Relaxed structures from a DFT study of Sn on Al's site at the prismatic stacking fault on (11-20) in AlN (P63mc)

They can include metastable forms and reference structures, such as a clean host or a free molecule. Learned potentials proposed many of the starting structures, and made any amorphous part.

A guest at one site (Al119N120Sn, charge +1), relaxed in r2SCAN:
240
Lattice="9.9579 0 0 0 10.7633 0 -2.4895 0 23.4933" pbc="T T T"
Al 0.014 0.9 0.706
N 3.095 0.899 0.714
Al 4.994 0.899 0.712
N 8.073 0.899 0.715
N 0.605 4.49 0.711
Al 2.505 4.489 0.71
N 5.584 4.489 0.715
Al 7.483 4.489 0.711
Al 0.015 6.282 0.711
N 3.095 6.281 0.716
Al 4.994 6.281 0.713
N 8.073 6.282 0.717
N 0.605 9.871 0.715
Al 2.505 9.87 0.712
N 5.584 9.87 0.717
Al 7.483 9.87 0.713
N 0.605 1.801 2.257
Al 2.504 1.8 2.257
N 5.583 1.799 2.267
Al 7.481 1.8 2.259
Al 0.014 3.594 2.256
N 3.094 3.592 2.267
Al 4.993 3.592 2.262
N 8.072 3.593 2.268
N 0.604 7.182 2.266
Al 2.504 7.181 2.262
N 5.583 7.18 2.269
Al 7.482 7.181 2.263
Al 0.014 8.974 2.262
N 3.093 8.974 2.27
Al 4.993 8.973 2.264
N 8.072 8.974 2.271
Al 0.01 0.902 3.793
N 3.093 0.903 3.814
Al 4.991 0.9 3.81
N 8.07 0.903 3.819
N 0.603 4.495 3.811
Al 2.503 4.494 3.81
N 5.581 4.49 3.82
Al 7.48 4.494 3.811
Al 0.012 6.287 3.811
N 3.092 6.286 3.821
Al 4.991 6.283 3.815
N 8.071 6.287 3.823
N 0.601 9.875 3.821
Al 2.502 9.874 3.813
N 5.581 9.871 3.823
Al 7.479 9.873 3.815
N 0.6 1.804 5.346
Al 0.01 3.6 5.349
Al 2.502 1.804 5.351
N 5.58 1.797 5.372
Al 7.475 1.807 5.357
N 3.089 3.596 5.372
Al 4.989 3.593 5.364
N 8.069 3.598 5.374
N 0.601 7.189 5.37
Al 2.502 7.187 5.365
N 5.579 7.18 5.376
Al 7.477 7.188 5.367
Al 0.009 8.975 5.364
N 3.087 8.98 5.376
Al 4.988 8.972 5.366
N 8.069 8.983 5.382
Al -0.007 0.888 6.849
N 3.091 0.903 6.909
Al 4.982 0.884 6.902
N 8.059 0.915 6.934
N 0.602 4.509 6.898
Al 2.502 4.511 6.907
N 5.578 4.485 6.924
Al 7.472 4.51 6.909
Al 0.005 6.291 6.906
N 3.09 6.298 6.926
Al 4.988 6.278 6.919
N 8.066 6.3 6.929
N 0.59 9.869 6.942
Al 2.495 9.877 6.919
N 5.576 9.861 6.932
Al 7.471 9.879 6.924
N 0.658 1.875 8.331
Al 2.563 1.838 8.442
Al 7.412 1.846 8.444
Al 0 3.642 8.433
N 5.537 1.79 8.474
N 3.099 3.619 8.472
Al 4.983 3.591 8.477
N 8.07 3.602 8.472
N 0.603 7.158 8.481
Al 2.498 7.191 8.481
N 5.583 7.169 8.484
Al 7.473 7.197 8.486
Al 0.001 8.927 8.477
Al 4.98 8.944 8.475
N 3.089 8.977 8.477
N 8.07 8.991 8.495
Al 4.969 0.894 10.011
Sn 0.03 0.996 10.017
N 3.047 0.959 10.01
N 7.933 0.993 10.016
N 0.6 4.395 10.009
N 5.585 4.42 10.008
Al 2.505 4.488 10.008
Al 7.478 4.491 10.007
Al 0.011 6.272 10.012
N 3.091 6.342 10.011
Al 4.99 6.276 10.01
N 8.075 6.343 10.01
N 0.623 9.726 10.046
Al 2.533 9.839 10.02
N 5.555 9.803 10.011
Al 7.436 9.844 10.017
N 5.54 0.949 11.825
N 3.092 4.41 11.81
N 8.074 4.413 11.809
Al 0.009 4.49 11.825
Al 4.991 4.484 11.816
N 0.607 6.334 11.812
Al 2.507 6.268 11.82
N 5.584 6.339 11.812
Al 7.479 6.269 11.818
N 3.101 9.782 11.822
Al 4.987 9.849 11.827
N 8.071 9.812 11.808
N 0.658 0.887 11.948
Al 2.565 0.863 11.859
Al 7.417 0.88 11.859
Al 0.007 9.799 11.862
N 8.066 1.777 13.344
N 0.601 3.586 13.342
Al 2.498 3.563 13.343
N 5.584 3.594 13.34
Al 7.473 3.568 13.34
N 3.097 7.154 13.344
Al 4.989 7.186 13.343
N 8.075 7.16 13.338
Al 7.476 8.938 13.347
N 5.588 8.971 13.345
Al -0.005 1.819 13.406
N 3.099 1.783 13.366
Al 4.983 1.819 13.364
Al 0.009 7.17 13.353
N 0.609 8.948 13.37
Al 2.503 8.929 13.357
N 0.599 0.893 14.919
Al 2.498 0.88 14.92
N 5.58 0.898 14.899
Al 7.474 0.879 14.915
Al 0.008 4.487 14.909
N 3.089 4.469 14.892
Al 4.987 4.49 14.902
N 8.069 4.47 14.89
N 0.602 6.272 14.898
Al 2.501 6.259 14.906
N 5.58 6.281 14.892
Al 7.477 6.263 14.902
Al 0.008 9.863 14.92
N 3.089 9.852 14.895
Al 4.988 9.87 14.906
N 8.069 9.852 14.891
N 8.07 1.788 16.449
N 0.602 3.582 16.448
N 5.58 3.586 16.444
N 3.092 7.167 16.445
N 8.071 7.168 16.443
N 5.581 8.967 16.446
Al 0.011 1.791 16.472
N 3.093 1.787 16.453
Al 4.991 1.793 16.459
Al 2.503 3.58 16.455
Al 7.479 3.582 16.453
Al 0.013 7.17 16.456
Al 4.992 7.173 16.452
N 0.603 8.962 16.455
Al 2.503 8.959 16.458
Al 7.48 8.96 16.454
N 0.605 0.891 18.01
Al 2.504 0.891 18.011
N 5.583 0.893 18.002
Al 7.481 0.891 18.008
N -1.886 4.481 17.997
Al 0.014 4.482 18.006
N 3.093 4.481 17.999
Al 4.993 4.483 18.004
N 0.604 6.274 18.002
Al 2.504 6.273 18.005
N 5.583 6.276 17.999
Al 7.482 6.274 18.004
N -1.886 9.862 17.998
Al 0.014 9.862 18.011
N 3.094 9.862 18.001
Al 4.993 9.864 18.006
N -1.884 7.174 19.55
N -1.884 1.793 19.552
Al 0.015 1.793 19.561
N 3.095 1.793 19.555
Al 4.994 1.793 19.557
N 0.605 3.585 19.553
Al 2.505 3.585 19.556
N 5.584 3.586 19.551
Al 7.483 3.586 19.554
Al 0.015 7.173 19.556
N 3.095 7.173 19.552
Al 4.994 7.174 19.555
N 0.605 8.965 19.556
Al 2.505 8.966 19.557
N 5.584 8.967 19.553
Al 7.483 8.966 19.556
N 0.606 0.895 21.107
Al 2.505 0.896 21.107
N 5.585 0.896 21.105
Al 7.483 0.896 21.105
N -1.884 4.486 21.102
Al 0.015 4.485 21.105
N 3.095 4.485 21.104
Al 4.994 4.485 21.104
N 0.606 6.277 21.106
Al 2.505 6.278 21.106
N 5.585 6.278 21.105
Al 7.484 6.278 21.104
N -1.884 9.867 21.104
Al 0.016 9.866 21.107
N 3.095 9.866 21.105
Al 4.994 9.866 21.106
N -1.884 1.797 22.653
Al 0.016 1.796 22.655
N 3.095 1.796 22.657
Al 4.994 1.796 22.655
N 0.606 3.588 22.657
Al 2.505 3.589 22.655
N 5.585 3.589 22.656
Al 7.484 3.589 22.653
N -1.884 7.178 22.655
Al 0.016 7.177 22.655
N 3.095 7.177 22.657
Al 4.994 7.177 22.655
N 0.606 8.97 22.659
Al 2.505 8.97 22.657
N 5.585 8.97 22.658
Al 7.484 8.97 22.655

A guest at one site (Al119N120Sn, charge +1), relaxed in r2SCAN:
240
Lattice="9.9579 0 0 0 10.7633 0 -2.4895 0 23.4933" pbc="T T T"
Al 0.014 0.896 0.706
N 3.093 0.896 0.713
Al 4.993 0.896 0.709
N 8.072 0.896 0.715
N 0.605 4.487 0.705
Al 2.504 4.486 0.704
N 5.583 4.486 0.713
Al 7.481 4.486 0.706
Al 0.014 6.28 0.704
N 3.094 6.278 0.714
Al 4.993 6.279 0.709
N 8.072 6.278 0.715
N 0.604 9.868 0.713
Al 2.504 9.867 0.709
N 5.583 9.867 0.716
Al 7.482 9.867 0.71
Al 0.011 3.586 2.24
N 0.602 1.795 2.265
Al 2.503 1.794 2.257
N 5.581 1.793 2.268
Al 7.479 1.793 2.259
N 3.093 3.586 2.26
Al 4.992 3.586 2.256
N 8.07 3.586 2.265
N 0.603 7.178 2.261
Al 2.503 7.177 2.258
N 5.581 7.175 2.269
Al 7.48 7.177 2.259
Al 0.012 8.97 2.256
N 3.092 8.969 2.267
Al 4.991 8.968 2.261
N 8.071 8.97 2.269
Al 0.01 0.893 3.804
N 3.088 0.897 3.817
Al 4.989 0.893 3.81
N 8.07 0.899 3.822
N 0.601 4.486 3.793
Al 2.502 4.486 3.798
N 5.58 4.483 3.817
Al 7.476 4.488 3.804
Al 0.01 6.279 3.799
N 3.09 6.277 3.819
Al 4.989 6.277 3.812
N 8.069 6.278 3.82
N 0.601 9.868 3.816
Al 2.502 9.867 3.81
N 5.58 9.865 3.821
Al 7.478 9.867 3.812
Al 0 3.579 5.305
N 0.592 1.79 5.38
Al 2.499 1.79 5.361
N 5.578 1.788 5.375
Al 7.473 1.792 5.366
N 3.089 3.583 5.358
Al 4.983 3.577 5.352
N 8.062 3.592 5.38
N 0.6 7.179 5.356
Al 2.502 7.182 5.359
N 5.578 7.171 5.375
Al 7.474 7.181 5.361
Al 0.008 8.964 5.352
N 3.091 8.971 5.371
Al 4.99 8.966 5.365
N 8.067 8.972 5.375
N 0.64 4.536 6.812
Al -0.002 0.831 6.888
N 3.09 0.891 6.914
Al 4.981 0.874 6.909
N 8.062 0.904 6.934
Al 2.55 4.509 6.889
N 5.535 4.478 6.923
Al 7.414 4.513 6.887
Al -0.003 6.316 6.896
N 3.088 6.3 6.927
Al 4.98 6.286 6.923
N 8.061 6.28 6.928
N 0.599 9.828 6.921
Al 2.5 9.861 6.918
N 5.577 9.852 6.93
Al 7.472 9.863 6.923
N 0.654 1.638 8.481
Al 2.555 1.771 8.483
N 5.543 1.774 8.482
Al 7.416 1.768 8.487
Sn 0.009 3.555 8.478
N 3.054 3.592 8.477
Al 4.967 3.565 8.484
N 7.926 3.596 8.484
N 0.599 7.15 8.48
Al 2.497 7.197 8.487
N 5.583 7.165 8.483
Al 7.472 7.195 8.487
Al 0.007 8.936 8.485
Al 4.985 8.948 8.487
N 3.091 8.977 8.481
N 8.074 8.974 8.482
Al 0.007 0.818 10.034
N 3.099 0.943 10.021
Al 4.988 0.878 10.024
N 8.077 0.957 10.003
N 5.536 4.428 10.015
Al 2.571 4.509 10.038
Al 7.414 4.511 10.045
Al 4.986 6.299 10.023
N 8.073 6.337 10.013
N 3.095 6.361 10.021
N 0.607 9.756 10.028
Al 2.508 9.848 10.024
N 5.586 9.794 10.014
Al 7.479 9.853 10.018
N 0.667 4.487 10.102
Al 0.011 6.335 10.051
N 0.605 0.944 11.816
Al 2.504 0.882 11.827
Al 7.483 0.889 11.823
N 5.589 0.957 11.815
N 3.101 4.442 11.837
N 8.066 4.429 11.818
Al 4.988 4.504 11.842
Al 2.501 6.293 11.837
Al 7.483 6.295 11.835
N 0.601 6.37 11.84
N 5.591 6.352 11.818
Al 0.016 9.846 11.843
N 3.098 9.794 11.822
N 8.078 9.798 11.815
Al 4.995 9.863 11.828
Al -0.002 4.525 11.879
Al 0.009 1.813 13.341
N 3.094 1.787 13.339
Al 4.988 1.815 13.341
N 8.076 1.786 13.338
N 5.585 3.598 13.346
Al 7.473 3.564 13.349
N 5.588 8.98 13.349
N 0.605 3.598 13.354
Al 2.499 3.568 13.351
Al 0.008 7.21 13.374
N 3.1 7.171 13.355
Al 4.99 7.202 13.351
N 8.076 7.173 13.354
N 0.612 8.98 13.364
Al 2.504 8.95 13.356
Al 7.477 8.954 13.35
N 0.602 0.91 14.893
Al 2.5 0.89 14.903
N 5.58 0.909 14.891
Al 7.478 0.891 14.902
Al 0.009 4.494 14.916
N 3.09 4.477 14.898
Al 4.988 4.495 14.907
N 8.069 4.478 14.893
N 0.602 6.285 14.904
Al 2.501 6.269 14.91
N 5.58 6.286 14.895
Al 7.476 6.269 14.909
Al 0.01 9.884 14.913
N 3.093 9.864 14.898
Al 4.99 9.881 14.906
N 8.07 9.864 14.895
N 3.093 1.794 16.445
N 8.072 1.794 16.444
N 5.582 3.591 16.447
N 3.093 7.176 16.449
N 8.072 7.176 16.448
N 5.583 8.974 16.446
Al 0.013 1.798 16.453
Al 4.992 1.798 16.451
N 0.604 3.59 16.452
Al 2.503 3.586 16.455
Al 7.481 3.586 16.453
Al 0.014 7.181 16.459
Al 4.992 7.181 16.454
N 0.604 8.974 16.45
Al 2.504 8.969 16.455
Al 7.482 8.969 16.453
N 0.605 0.899 17.999
Al 2.504 0.897 18.002
N 5.583 0.899 17.998
Al 7.483 0.897 18.001
N -1.885 4.486 17.998
Al 0.014 4.488 18.006
N 3.094 4.486 18.001
Al 4.993 4.488 18.003
N 0.605 6.28 18.003
Al 2.504 6.279 18.005
N 5.583 6.28 18
Al 7.482 6.279 18.004
N -1.885 9.868 18
Al 0.014 9.87 18.006
N 3.094 9.868 18.001
Al 4.993 9.869 18.003
N -1.884 1.796 19.55
Al 0.015 1.796 19.552
N 3.095 1.795 19.551
Al 4.994 1.796 19.552
N 0.606 3.588 19.552
Al 2.505 3.588 19.553
N 5.584 3.588 19.551
Al 7.483 3.588 19.551
N -1.884 7.178 19.551
Al 0.015 7.178 19.555
N 3.095 7.178 19.553
Al 4.994 7.178 19.553
N 0.605 8.97 19.553
Al 2.505 8.97 19.554
N 5.584 8.97 19.552
Al 7.483 8.97 19.552
N 0.605 0.897 21.103
Al 2.505 0.897 21.102
N 5.584 0.897 21.103
Al 7.483 0.897 21.101
N -1.884 4.487 21.1
Al 0.015 4.486 21.101
N 3.095 4.486 21.104
Al 4.994 4.486 21.101
N 0.606 6.279 21.104
Al 2.505 6.279 21.103
N 5.584 6.279 21.104
Al 7.483 6.279 21.101
N -1.884 9.868 21.103
Al 0.015 9.868 21.103
N 3.095 9.868 21.105
Al 4.994 9.868 21.103
Al 7.483 3.588 22.646
N -1.885 1.795 22.654
Al 0.015 1.795 22.651
N 3.094 1.795 22.656
Al 4.993 1.794 22.652
N 0.606 3.587 22.653
Al 2.504 3.587 22.651
N 5.584 3.587 22.654
N -1.884 7.178 22.653
Al 0.015 7.177 22.652
N 3.095 7.177 22.657
Al 4.993 7.177 22.652
N 0.605 8.969 22.656
Al 2.504 8.97 22.653
N 5.584 8.969 22.656
Al 7.483 8.97 22.651

A guest at one site (Al119N120Sn, charge +1), relaxed in r2SCAN:
240
Lattice="9.9579 0 0 0 10.7633 0 -2.4895 0 23.4933" pbc="T T T"
Al 0.01 0.896 0.688
N 3.093 0.896 0.707
Al 4.991 0.896 0.702
N 8.07 0.896 0.712
N 0.602 4.488 0.707
Al 2.502 4.487 0.703
N 5.581 4.485 0.714
Al 7.479 4.487 0.705
Al 0.012 6.281 0.702
N 3.091 6.279 0.713
Al 4.991 6.279 0.707
N 8.07 6.28 0.715
N 0.602 9.869 0.711
Al 2.502 9.867 0.704
N 5.58 9.867 0.714
Al 7.479 9.867 0.706
N 0.601 1.797 2.241
Al 2.501 1.796 2.245
Al 0.009 3.591 2.245
N 5.579 1.794 2.264
Al 7.475 1.798 2.25
N 3.089 3.587 2.265
Al 4.988 3.588 2.257
N 8.068 3.588 2.266
N 0.601 7.18 2.262
Al 2.501 7.177 2.256
N 5.579 7.177 2.267
Al 7.477 7.178 2.258
Al 0.009 8.968 2.251
N 3.087 8.971 2.265
Al 4.988 8.968 2.257
N 8.069 8.972 2.27
Al -0.002 0.892 3.753
N 3.088 0.892 3.805
Al 4.982 0.889 3.799
N 8.061 0.902 3.825
N 0.6 4.494 3.8
Al 2.5 4.493 3.805
N 5.577 4.484 3.818
Al 7.473 4.491 3.807
Al 0.006 6.278 3.798
N 3.09 6.281 3.816
Al 4.988 6.279 3.812
N 8.066 6.281 3.82
N 0.591 9.867 3.826
Al 2.497 9.863 3.809
N 5.577 9.864 3.821
Al 7.472 9.865 3.813
Al 2.552 1.815 5.339
Al 7.416 1.817 5.336
N 0.64 1.855 5.262
Al -0.002 3.638 5.343
Al -0.002 8.915 5.339
N 5.534 1.794 5.372
N 3.087 3.608 5.374
Al 4.981 3.604 5.37
N 8.06 3.587 5.376
N 0.597 7.146 5.369
Al 2.5 7.166 5.366
N 5.576 7.168 5.377
Al 7.472 7.168 5.372
N 3.088 8.962 5.364
Al 4.981 8.956 5.359
N 8.06 8.974 5.383
Sn 0.013 0.883 6.929
N 3.041 0.905 6.931
Al 4.963 0.888 6.929
N 7.922 0.906 6.932
N 0.59 4.465 6.929
Al 2.495 4.498 6.928
N 5.575 4.478 6.931
Al 7.468 4.496 6.928
Al 0.005 6.265 6.93
N 3.082 6.288 6.931
Al 4.982 6.271 6.929
N 8.066 6.285 6.932
N 0.643 9.72 6.931
Al 2.552 9.835 6.929
Al 7.412 9.833 6.929
N 5.532 9.85 6.932
Al 2.548 1.835 8.524
N 5.543 1.788 8.488
Al 7.416 1.838 8.53
Al -0.003 3.62 8.517
N 3.096 3.614 8.486
Al 4.982 3.586 8.494
N 8.068 3.595 8.485
N 0.606 7.142 8.493
Al 2.5 7.186 8.498
N 5.584 7.162 8.484
Al 7.472 7.188 8.493
Al -0.002 8.899 8.528
Al 4.98 8.937 8.507
N 3.095 8.969 8.498
N 8.068 8.98 8.478
N 0.647 1.852 8.599
Al 4.989 0.887 10.03
N 3.101 0.953 10.027
N 8.071 0.963 10.008
N 0.612 4.435 10.028
N 5.59 4.423 10.014
Al 2.509 4.498 10.025
Al 7.482 4.496 10.024
Al 0.015 6.276 10.034
N 3.101 6.344 10.018
Al 4.996 6.277 10.021
N 8.078 6.346 10.015
N 0.6 9.813 10.007
N 5.588 9.802 10.013
Al 2.502 9.866 10.023
Al 7.48 9.865 10.02
Al 0.004 0.9 10.076
N 0.612 0.947 11.84
Al 2.51 0.885 11.837
Al 7.479 0.889 11.831
N 5.588 0.955 11.82
N 3.1 4.422 11.818
N 8.08 4.424 11.817
Al 0.017 4.493 11.836
Al 4.996 4.488 11.826
N 0.612 6.348 11.825
Al 2.509 6.278 11.829
N 5.59 6.342 11.817
Al 7.485 6.278 11.828
N 3.096 9.795 11.818
N 8.08 9.802 11.813
Al 0.017 9.856 11.835
Al 4.994 9.862 11.827
N 3.1 1.784 13.347
Al 4.991 1.815 13.345
N 8.077 1.785 13.343
N 0.61 3.594 13.347
Al 2.503 3.565 13.344
N 5.589 3.595 13.342
Al 7.48 3.566 13.342
N 3.101 7.165 13.348
Al 4.992 7.195 13.345
N 8.078 7.168 13.345
Al 2.503 8.943 13.348
Al 7.48 8.947 13.344
N 5.589 8.976 13.344
Al 0.011 1.815 13.356
Al 0.012 7.196 13.351
N 0.611 8.974 13.35
N 0.604 0.903 14.898
Al 2.502 0.886 14.904
N 5.582 0.903 14.893
Al 7.48 0.886 14.901
Al 0.012 4.494 14.904
N 3.093 4.475 14.893
Al 4.991 4.494 14.9
N 8.072 4.476 14.891
N 0.604 6.284 14.896
Al 2.502 6.266 14.903
N 5.583 6.284 14.893
Al 7.48 6.267 14.901
Al 0.012 9.876 14.905
N 3.093 9.858 14.893
Al 4.991 9.876 14.901
N 8.072 9.859 14.891
N 3.095 1.791 16.445
Al 4.994 1.796 16.448
N 8.073 1.792 16.443
N 0.605 3.589 16.446
Al 2.505 3.584 16.449
N 5.584 3.589 16.443
Al 7.483 3.585 16.447
N 3.095 7.173 16.445
Al 4.994 7.177 16.448
N 8.073 7.173 16.444
N 0.605 8.97 16.446
Al 2.505 8.965 16.449
N 5.584 8.971 16.444
Al 7.483 8.966 16.447
Al 0.015 1.796 16.452
Al 0.015 7.177 16.45
N 0.606 0.896 17.999
Al 2.505 0.895 17.999
N 5.584 0.897 17.997
Al 7.483 0.895 17.997
N -1.884 4.485 17.996
Al 0.015 4.486 17.999
N 3.095 4.484 17.998
Al 4.994 4.486 17.998
N 0.606 6.278 17.999
Al 2.505 6.277 17.999
N 5.584 6.279 17.998
Al 7.483 6.277 17.998
N -1.884 9.866 17.996
Al 0.015 9.867 17.999
N 3.095 9.866 17.998
Al 4.994 9.867 17.998
N -1.884 1.795 19.546
Al 0.015 1.795 19.548
N 3.095 1.794 19.549
Al 4.994 1.795 19.547
N 0.605 3.587 19.549
Al 2.505 3.587 19.548
N 5.584 3.587 19.549
Al 7.483 3.587 19.546
N -1.884 7.176 19.548
Al 0.015 7.176 19.549
Al 4.994 7.176 19.548
N 0.605 8.969 19.55
Al 2.505 8.968 19.549
N 5.584 8.969 19.55
Al 7.483 8.969 19.547
N 3.095 7.176 19.55
N 0.605 0.896 21.1
Al 2.504 0.896 21.097
N 5.583 0.896 21.101
Al 7.482 0.897 21.092
N -1.885 4.487 21.099
Al 0.015 4.486 21.097
N 3.094 4.486 21.102
Al 4.993 4.486 21.098
N 0.605 6.278 21.102
Al 2.504 6.278 21.099
N 5.584 6.278 21.102
Al 7.483 6.279 21.097
N -1.885 9.868 21.1
Al 0.015 9.867 21.098
N 3.094 9.867 21.102
Al 4.993 9.867 21.098
N -1.885 1.797 22.645
Al 0.014 1.795 22.644
Al 4.991 1.796 22.646
Al 2.503 3.588 22.648
Al 7.482 3.589 22.644
Al 0.014 7.176 22.648
Al 4.992 7.176 22.649
Al 2.503 8.969 22.649
Al 7.482 8.969 22.646
N 3.093 1.795 22.653
N 0.604 3.588 22.653
N 5.582 3.588 22.654
N -1.886 7.178 22.652
N 3.093 7.176 22.655
N 0.603 8.969 22.653
N 5.582 8.969 22.655

A guest at one site (Al119N120Sn, charge +1), relaxed in r2SCAN:
240
Lattice="9.9579 0 0 0 10.7633 0 -2.4895 0 23.4933" pbc="T T T"
Al 0.009 0.895 0.698
N 3.088 0.897 0.712
Al 4.988 0.894 0.704
N 8.069 0.898 0.716
N 0.601 4.487 0.688
Al 2.502 4.485 0.693
N 5.579 4.484 0.712
Al 7.475 4.487 0.698
Al 0.009 6.281 0.692
N 3.089 6.277 0.712
Al 4.989 6.278 0.705
N 8.069 6.278 0.713
N 0.601 9.87 0.709
Al 2.502 9.866 0.704
N 5.579 9.866 0.714
Al 7.477 9.867 0.705
Al -0.001 3.582 2.2
Al 4.982 3.579 2.246
N 0.6 7.184 2.248
Al 0.007 8.968 2.245
N 0.591 1.793 2.273
Al 2.498 1.788 2.256
N 5.577 1.79 2.268
Al 7.472 1.79 2.26
N 3.089 3.581 2.252
N 8.062 3.59 2.272
Al 2.501 7.181 2.252
N 5.578 7.174 2.266
Al 7.473 7.179 2.254
N 3.09 8.969 2.263
Al 4.989 8.968 2.259
N 8.067 8.969 2.267
N 0.642 4.546 3.706
Al -0.002 0.842 3.786
N 3.088 0.886 3.809
Al 4.981 0.882 3.806
N 8.061 0.897 3.828
Al 2.553 4.502 3.786
N 5.534 4.484 3.818
Al 7.416 4.504 3.784
Al -0.002 6.328 3.791
N 3.088 6.295 3.82
Al 4.981 6.294 3.817
N 8.06 6.273 3.821
N 0.598 9.836 3.815
Al 2.5 9.853 3.814
N 5.576 9.859 3.823
Al 7.472 9.855 3.819
N 0.642 1.651 5.379
Al 2.553 1.753 5.378
N 5.534 1.781 5.38
Al 7.415 1.751 5.378
Sn 0.016 3.582 5.377
N 3.041 3.588 5.38
Al 4.965 3.583 5.378
N 7.924 3.589 5.38
N 0.59 7.156 5.38
Al 2.497 7.179 5.378
N 5.575 7.171 5.38
Al 7.471 7.176 5.378
Al 0.006 8.958 5.378
N 3.082 8.971 5.38
Al 4.984 8.967 5.378
N 8.066 8.967 5.38
N 3.088 0.891 6.946
Al 4.98 0.873 6.948
N 8.061 0.903 6.928
N 5.534 4.477 6.939
N 3.088 6.301 6.937
Al 4.98 6.286 6.937
N 8.06 6.281 6.936
N 0.598 9.828 6.942
Al 2.498 9.861 6.941
N 5.576 9.851 6.934
Al 7.47 9.863 6.936
Al -0.004 0.832 6.967
Al 2.551 4.51 6.969
Al 7.414 4.513 6.971
Al -0.003 6.318 6.965
N 0.641 4.537 7.051
N 0.599 1.782 8.479
Al 2.498 1.809 8.501
N 5.584 1.781 8.485
Al 7.472 1.811 8.498
N 3.097 3.588 8.502
Al 4.982 3.557 8.514
N 8.069 3.598 8.481
N 0.608 7.173 8.508
Al 2.501 7.201 8.508
N 5.585 7.165 8.489
Al 7.473 7.199 8.506
Al 0.007 8.945 8.515
Al 4.989 8.947 8.501
N 3.098 8.977 8.492
N 8.074 8.978 8.488
Al -0.002 3.556 8.559
Al 0.018 0.891 10.027
Al 4.995 0.892 10.022
N 3.099 0.96 10.015
N 8.082 0.962 10.011
N 0.613 4.416 10.042
N 5.591 4.42 10.017
Al 2.509 4.483 10.035
Al 7.483 4.488 10.029
Al 0.017 6.275 10.035
N 3.1 6.335 10.015
Al 4.995 6.274 10.022
N 8.08 6.338 10.014
N 0.613 9.809 10.017
N 5.59 9.804 10.014
Al 2.509 9.87 10.023
Al 7.484 9.871 10.021
Al 2.509 0.895 11.826
Al 7.487 0.896 11.824
N 0.613 0.963 11.819
N 5.592 0.961 11.816
N 3.105 4.423 11.824
N 8.081 4.424 11.821
Al 0.017 4.492 11.843
Al 5 4.489 11.829
N 0.614 6.345 11.824
Al 2.51 6.277 11.829
N 5.592 6.343 11.816
Al 7.487 6.278 11.827
N 3.103 9.804 11.818
N 8.082 9.806 11.815
Al 0.02 9.871 11.828
Al 4.999 9.869 11.825
Al 0.014 1.817 13.344
N 3.102 1.786 13.344
Al 4.993 1.816 13.341
N 8.08 1.786 13.343
Al 2.505 3.566 13.346
N 5.591 3.596 13.345
Al 7.482 3.566 13.344
Al 0.014 7.201 13.346
N 3.102 7.169 13.345
Al 4.994 7.199 13.342
N 8.08 7.17 13.343
Al 2.504 8.949 13.343
Al 7.483 8.95 13.341
N 0.613 8.98 13.345
N 5.591 8.979 13.343
N 0.613 3.596 13.351
N 0.605 0.905 14.893
Al 2.503 0.887 14.899
N 5.584 0.905 14.891
Al 7.482 0.887 14.897
Al 0.014 4.496 14.903
N 3.095 4.479 14.894
Al 4.993 4.496 14.899
N 8.074 4.479 14.892
N 0.605 6.287 14.894
Al 2.503 6.27 14.899
N 5.584 6.287 14.891
Al 7.482 6.27 14.898
Al 0.014 9.878 14.899
N 3.095 9.86 14.892
Al 4.993 9.877 14.898
N 8.074 9.86 14.891
Al 0.016 1.797 16.446
N 3.095 1.792 16.444
Al 4.995 1.797 16.445
N 8.074 1.793 16.442
N 0.606 3.59 16.445
Al 2.506 3.586 16.447
N 5.585 3.59 16.443
Al 7.484 3.586 16.444
Al 0.016 7.18 16.446
N 3.096 7.175 16.444
Al 4.995 7.179 16.445
N 8.074 7.175 16.442
N 0.606 8.972 16.444
Al 2.506 8.968 16.446
N 5.585 8.972 16.443
Al 7.484 8.968 16.444
N 0.606 0.898 17.997
Al 2.505 0.896 17.996
N 5.585 0.898 17.997
Al 7.484 0.896 17.994
N -1.884 4.486 17.994
Al 0.016 4.487 17.995
N 3.096 4.485 17.997
Al 4.994 4.487 17.995
N 0.606 6.28 17.997
Al 2.505 6.278 17.996
N 5.585 6.28 17.996
Al 7.484 6.278 17.994
N -1.884 9.867 17.996
Al 0.016 9.868 17.995
N 3.095 9.867 17.997
Al 4.994 9.868 17.995
N -1.884 1.795 19.547
Al 0.015 1.795 19.545
N 3.095 1.794 19.549
Al 4.994 1.795 19.545
N 0.606 3.587 19.547
Al 2.505 3.587 19.545
N 5.584 3.587 19.548
Al 7.483 3.587 19.54
N -1.884 7.178 19.546
Al 0.015 7.177 19.545
N 3.095 7.177 19.549
Al 4.994 7.177 19.545
N 0.605 8.97 19.549
Al 2.505 8.969 19.546
N 5.584 8.97 19.549
Al 7.483 8.97 19.544
N 0.604 0.896 21.1
Al 2.503 0.896 21.096
N 5.583 0.897 21.102
Al 7.482 0.896 21.093
N -1.885 4.487 21.092
Al 0.015 4.486 21.091
N 3.094 4.486 21.1
Al 4.992 4.486 21.093
N 0.604 6.278 21.1
Al 2.503 6.279 21.096
N 5.583 6.278 21.101
Al 7.482 6.28 21.091
N -1.885 9.868 21.099
Al 0.014 9.867 21.095
N 3.093 9.867 21.102
Al 4.992 9.867 21.096
Al 0.013 1.794 22.644
Al 4.99 1.793 22.646
N 0.604 3.586 22.648
Al 2.502 3.586 22.643
Al 7.479 3.587 22.628
N -1.887 7.179 22.648
Al 0.013 7.177 22.644
Al 4.99 7.177 22.645
Al 2.502 8.969 22.647
Al 7.481 8.971 22.643
N -1.887 1.796 22.652
N 3.091 1.794 22.655
N 5.581 3.586 22.652
N 3.092 7.176 22.655
N 0.602 8.969 22.653
N 5.581 8.97 22.655
